Relaxed structures: amorphous Fe62B28Si10

A learned potential made each cell by melting and quenching, and DFT then relaxed it at 0 K.

A cell of the glass, with its volume free (28 B, 62 Fe and 10 Si atoms), relaxed in r2SCAN:
100
Lattice="9.981 0 0 0 9.981 0 0 0 9.981" pbc="T T T"
B 2.129 0.354 0
Fe 8.09 2.846 0.003
Fe 7.368 5.386 0.014
Fe 7.809 0.35 0.111
B 1.545 7.477 0.089
Fe 3.006 2.507 0.415
Fe 9.806 6.265 0.386
Fe 5.58 1.952 0.476
Fe 0.721 3.558 0.5
Fe 2.339 5.391 0.522
Fe 4.801 4.526 0.59
Fe 0.062 9 0.592
B 8.856 4.496 1.301
Fe 3.836 0.408 1.353
Fe 7.313 7.934 1.424
B 4.783 8.406 1.432
Fe 2.271 8.69 1.583
B 7.223 1.709 1.718
Fe 1.233 1.089 1.791
B 5.98 5.949 1.778
B 1.504 6.803 1.755
Fe 6.905 3.794 2.084
Si 8.657 0.103 2.217
Fe 3.724 6.593 2.235
Fe 9.263 2.547 2.268
Si 3.291 4.193 2.312
Fe 6.069 9.976 2.275
B 1.47 3.17 2.502
Fe 0.572 5.089 2.496
B 2.917 2.017 2.593
Fe 9.681 7.624 2.578
Fe 4.963 2.383 2.684
Fe 7.871 6.018 2.68
B 0.82 9.386 2.845
B 3.957 8.792 2.94
B 8.753 4.33 3.196
Fe 5.628 7.574 3.317
Fe 5.277 4.956 3.534
B 1.463 1.945 3.693
Fe 1.941 7.663 3.7
Fe 2.721 0.258 3.771
Fe 7.241 1.661 3.846
Fe 7.808 8.636 3.88
Fe 9.814 0.772 4.109
Fe 3.065 3.16 4.43
Fe 0.292 3.533 4.387
B 5.656 3.119 4.539
Si 5.579 9.951 4.616
Si 3.045 5.829 4.719
Fe 9.577 6.04 4.721
Si 0.047 8.55 4.746
Fe 7.525 4.139 4.833
Fe 7.007 6.617 4.918
Fe 3.82 8.262 5.126
B 5.072 6.355 5.248
B 1.981 9.356 5.534
Si 8.097 0.129 5.628
Fe 1.503 1.693 5.742
B 4.582 2.442 5.776
Si 8.888 2.394 5.764
B 6.737 8.446 5.782
Fe 4.505 4.425 5.995
Fe 3.728 0.678 6.143
Fe 6.485 1.898 6.112
B 9.33 4.432 6.141
Fe 1.446 7.266 6.125
Fe 1.604 4.626 6.295
B 6.266 5.329 6.336
B 8.015 5.63 6.306
Fe 8.693 7.736 6.438
B 3.078 2.868 6.601
Fe 0.236 9.897 6.724
Fe 3.919 6.592 7.028
Si 4.921 8.766 7.364
Fe 6.604 7.032 7.48
Fe 2.54 8.969 7.513
Fe 7.619 3.942 7.629
Fe 7.267 9.385 7.642
Fe 9.482 5.84 7.722
Fe 8.596 1.383 7.771
Fe 0.09 3.238 7.837
Fe 4.69 2.738 7.97
Fe 2.034 1.755 8.137
Fe 5.428 5.038 8.218
Fe 2.839 4.098 8.414
Fe 1.982 6.423 8.351
Fe 0.372 7.971 8.363
Si 6.464 1.44 8.47
B 9.197 9.612 8.691
B 1.03 9.859 8.667
Fe 4.027 0.557 8.814
B 0.902 4.843 8.907
B 3.832 5.906 9.143
Fe 8.128 7.756 9.192
B 6.242 3.553 9.323
B 9.173 4.498 9.334
Fe 3.563 8.057 9.593
Fe 0.09 1.38 9.711
Fe 5.771 9.209 9.742
Si 5.611 6.869 9.805

A cell of the glass, with its volume free (28 B, 62 Fe and 10 Si atoms), relaxed in r2SCAN:
100
Lattice="9.9938 0 0 0 9.9938 0 0 0 9.9938" pbc="T T T"
Fe 0.644 0.455 0.047
Si 6.082 5.479 0.23
Fe 4.926 7.581 0.332
Fe 1.296 2.772 0.45
Fe 3.254 9.704 0.5
B 5.878 2.217 0.578
Fe 8.319 5.432 0.709
Fe 5.741 0.136 0.822
B 9.165 3.45 0.773
B 9.17 7.277 0.761
B 2.7 4.327 1.043
Fe 7.894 1.569 1.239
Fe 2.782 7.317 1.322
Fe 3.894 2.327 1.446
Fe 0.585 4.951 1.479
B 6.39 8.414 1.515
Fe 0.719 8.508 1.464
Fe 8.355 9.037 1.461
Fe 4.376 5.37 1.901
Fe 6.307 3.753 2.087
Si 1.69 0.929 2.22
B 5.938 1.64 2.279
Fe 6.9 6.663 2.295
B 2.372 5.455 2.46
Fe 0.023 2.657 2.715
B 1.309 6.792 2.729
Fe 4.783 8.079 2.746
Si 8.496 4.595 2.831
Fe 2.333 3.407 2.878
Fe 9.239 6.992 2.93
Fe 3.935 0.398 2.962
Fe 6.626 9.821 3.071
Fe 9.52 0.227 3.301
B 8.164 8.618 3.529
Fe 7.785 2.181 3.571
Fe 1.665 8.819 3.587
Fe 4.483 4.023 3.93
Fe 0.774 5.035 3.91
Si 5.332 6.142 4.076
Fe 2.978 6.566 4.07
B 3.52 8.559 4.286
Fe 5.576 1.631 4.4
B 0.783 7.046 4.429
B 9.282 3.646 4.511
B 5.135 9.357 4.478
Si 3.218 2.16 4.586
B 1.099 3.07 4.6
Si 6.698 3.832 4.656
Fe 6.773 7.858 4.822
Fe 8.553 5.602 5.076
Fe 7.758 0.206 5.238
Fe 9.279 8.24 5.239
Si 0.916 0.031 5.442
Fe 9.54 1.886 5.37
Fe 3.31 0.111 5.507
Fe 2.708 4.276 5.584
B 1.433 5.961 5.636
Fe 4.58 7.746 5.93
Fe 6.26 5.455 6.115
Fe 1.9 7.926 6.069
B 3.14 6.263 6.152
Fe 0.302 4.261 6.287
Fe 5.62 0.181 6.395
Fe 1.747 1.978 6.42
Fe 4.889 2.969 6.361
B 7.746 6.921 6.371
Fe 7.954 3.163 6.805
B 0.171 8.712 7.055
Fe 9.664 6.671 7.196
Fe 7.701 8.725 7.331
B 3.796 9.25 7.253
Fe 9.404 0.584 7.403
B 0.013 2.64 7.44
Fe 4.335 5.191 7.423
Fe 1.85 5.702 7.684
Fe 3.807 1.267 7.754
B 6.153 3.92 7.764
Si 5.792 7.119 7.885
Fe 1.87 9.781 7.908
Fe 2.522 3.431 8.143
Fe 7.598 5.564 8.068
B 1.284 7.763 8.061
Fe 6.438 1.716 8.259
Fe 3.344 7.643 8.402
B 1.166 1.744 8.471
Fe 5.411 9.342 8.609
Fe 9.755 4.44 8.835
B 9.017 6.527 9.149
Fe 9.611 8.525 9.072
Fe 9.069 2.134 9.163
Si 7.851 0.069 9.344
Fe 4.787 3.539 9.318
B 2.743 1.618 9.462
B 4.559 1.347 9.623
Fe 7.267 3.547 9.585
B 1.678 4.665 9.64
Si 3.548 5.621 9.592
B 1.739 8.523 9.621
Fe 0.965 6.589 9.735
Fe 7.259 7.637 9.734

A cell of the glass, with its volume free (28 B, 62 Fe and 10 Si atoms), relaxed in r2SCAN:
100
Lattice="9.9893 0 0 0 9.9893 0 0 0 9.9893" pbc="T T T"
Si 7.823 3.043 0.268
B 7.585 6.632 0.278
Fe 2.022 4.581 0.351
Fe 9.58 0.958 0.512
B 4.128 3.896 0.52
Fe 0.8 8.641 0.523
Fe 3.101 9.971 0.582
B 4.074 8.288 1.076
Fe 9.882 3.32 1.225
B 1.521 6.568 1.202
Fe 5.727 9.778 1.178
Fe 2.089 2.149 1.303
Fe 4.095 5.973 1.268
B 8.961 8.906 1.303
B 6.257 6.104 1.351
Si 4.423 1.893 1.49
Fe 5.913 3.918 1.749
B 0.491 5.224 1.711
Fe 8.164 5.171 1.731
B 1.451 0.259 1.839
Fe 7.386 7.825 2.033
Fe 7.924 0.478 2.308
Fe 2.353 8.156 2.261
Fe 9.709 7.046 2.448
B 1.486 3.763 2.597
Fe 3.513 4.034 2.564
Fe 4.949 7.733 2.756
Fe 0.013 9.341 2.962
Fe 4.078 9.935 3.024
Fe 0.52 1.863 3.157
B 6.399 9.36 3.194
Fe 6.051 5.679 3.297
Fe 1.886 5.835 3.291
Fe 5.875 1.698 3.351
Fe 9.721 4.385 3.49
B 3.942 6.036 3.518
Si 8.162 2.591 3.6
B 7.883 6.541 3.669
B 6.397 3.68 3.758
Fe 3.1 2.055 3.93
B 6.482 7.625 4.023
B 1.091 7.688 3.99
Si 1.915 9.968 4.04
Fe 8.15 8.706 4.516
Fe 4.612 4.224 4.616
Fe 3.057 7.819 4.616
Fe 9.497 6.657 4.817
Si 9.455 0.624 4.883
Fe 1.765 3.796 4.897
Fe 7.761 4.663 4.899
Fe 5.439 9.176 4.98
Fe 7.136 0.776 5.208
B 4.857 1.323 5.154
Fe 4.889 6.682 5.346
B 9.969 4.691 5.418
Fe 0.769 8.799 5.697
Fe 3.356 0.05 5.828
Fe 6.295 2.862 5.777
Fe 7.156 6.787 5.818
Fe 9.212 2.796 5.999
Fe 1.309 6.167 6.029
Fe 1.318 1.482 6.106
Fe 3.696 2.728 6.344
Si 3.3 5.203 6.343
B 4.479 8.414 6.522
Si 5.864 5.024 6.768
Si 8.762 8.107 6.765
Si 9.097 5.426 7.033
B 7.516 1.587 7.076
Fe 2.691 7.682 7.132
Fe 6.532 8.863 7.213
B 1.799 9.609 7.28
Fe 5.392 1.151 7.357
Fe 9.343 0.359 7.527
B 2.977 1.135 7.455
Fe 1.764 3.602 7.529
B 5.167 3.263 7.732
Fe 7.295 3.592 7.882
Fe 4.955 6.878 7.851
B 0.319 2.241 7.977
B 8.682 2.209 8.235
Fe 7.569 6.565 8.234
Fe 0.466 7.991 8.23
Si 1.49 5.792 8.328
Fe 4.064 9.36 8.372
Fe 3.901 4.75 8.606
Fe 1.502 0.834 8.869
Fe 9.58 4.093 8.894
B 2.139 8.923 8.917
Fe 7.277 1.018 9.075
Fe 3.394 2.32 9.1
B 6.023 9.465 9.122
Fe 8.101 8.697 9.441
B 5.019 0.859 9.537
B 1.149 2.765 9.518
Fe 6.125 5.1 9.498
Fe 5.656 2.759 9.62
Fe 2.865 7.243 9.684
Fe 9.715 6.326 9.95
Fe 5.71 7.608 9.974

A cell of the glass, with its volume free (28 B, 62 Fe and 10 Si atoms), relaxed in r2SCAN:
100
Lattice="9.9732 0 0 0 9.9732 0 0 0 9.9732" pbc="T T T"
Fe 7.341 2.493 0.042
B 9.856 5.222 0.14
B 5.289 2.035 0.168
Fe 1.861 4.328 0.152
Fe 1.555 1.866 0.253
Fe 7.823 4.839 0.369
B 3.95 4.466 0.472
B 2.86 8.677 0.685
Fe 3.132 6.522 0.82
Fe 9.637 3.195 0.906
Fe 9.128 7.083 0.87
B 7.973 9.061 0.851
B 9.703 9.074 0.921
Fe 5.425 5.831 1.062
Fe 4.851 8.527 1.094
Si 3.459 2.431 1.384
B 7.351 6.412 1.482
Fe 5.672 3.406 1.777
Fe 1.271 8.123 1.848
Fe 0.697 5.567 1.914
Fe 0.389 0.758 2.024
Fe 7.821 0.956 1.978
B 7.829 3.329 1.993
Fe 5.329 0.834 2.087
Fe 2.835 0.238 2.304
B 3.266 8.061 2.284
Fe 3.176 4.575 2.449
B 8.664 6.398 2.729
B 9.141 2.404 2.792
Fe 1.309 2.924 2.771
Fe 6.662 7.797 2.816
Fe 6.931 5.094 2.943
B 2.316 6.565 2.86
Fe 8.938 8.663 2.938
Fe 4.469 6.654 3.194
B 4.651 8.842 3.155
Fe 9.208 4.377 3.5
B 0.93 9.335 3.483
Fe 3.884 2.296 3.7
B 1.408 4.954 3.73
Fe 7.076 2.646 3.874
Si 4.902 4.37 3.982
Fe 0.415 6.918 3.996
Si 6.749 0.189 4.051
Fe 9.212 0.761 4.163
Fe 2.696 8.216 4.281
B 2.813 5.856 4.377
Fe 1.768 1.015 4.528
B 6.025 6.174 4.469
Fe 4.298 0.127 4.73
Fe 8.005 6.502 4.693
Fe 2.473 3.833 5.085
Fe 5.786 8.156 5.144
Si 0.102 2.503 5.372
Fe 8.188 8.841 5.35
Fe 0.597 8.856 5.427
B 8.431 3.672 5.606
Fe 6.544 4.378 5.578
B 3.301 1.888 5.713
Si 5.498 1.934 5.682
Fe 0.309 4.848 5.676
Fe 4.398 5.889 5.777
Fe 7.772 1.718 6.086
Fe 1.964 6.555 6.306
B 8.368 5.245 6.361
Si 3.76 8.064 6.378
B 7.261 7.391 6.481
Fe 2.469 0.046 6.711
Fe 4.256 3.638 6.773
Fe 9.364 7.092 6.789
Fe 9.564 0.281 7.063
Fe 1.686 2.392 7.053
Fe 4.952 9.829 7.197
B 3.756 1.623 7.412
B 5.639 5.169 7.372
Si 2.021 4.586 7.605
Fe 5.58 7.259 7.58
Fe 7.234 9.246 7.629
Fe 7.438 3.743 7.675
Si 1.13 8.351 7.671
Fe 5.769 1.865 8.089
Fe 9.67 4.978 8.147
B 7.774 1.382 8.171
Si 7.506 6.136 8.243
Si 9.484 2.661 8.346
B 0.838 1.1 8.415
B 2.504 1.168 8.536
Fe 3.871 5.601 8.579
Fe 3.327 8.163 8.694
Fe 9.057 8.387 8.895
Fe 3.542 2.921 9.035
B 5.372 8.75 8.975
Fe 5.649 4.117 9.229
Fe 1.222 6.565 9.204
B 4.893 7.106 9.52
Fe 3.974 0.42 9.735
Fe 9.139 0.758 9.69
Fe 1.36 9.517 9.669
Fe 6.586 0.22 9.778
Fe 6.863 7.589 9.902
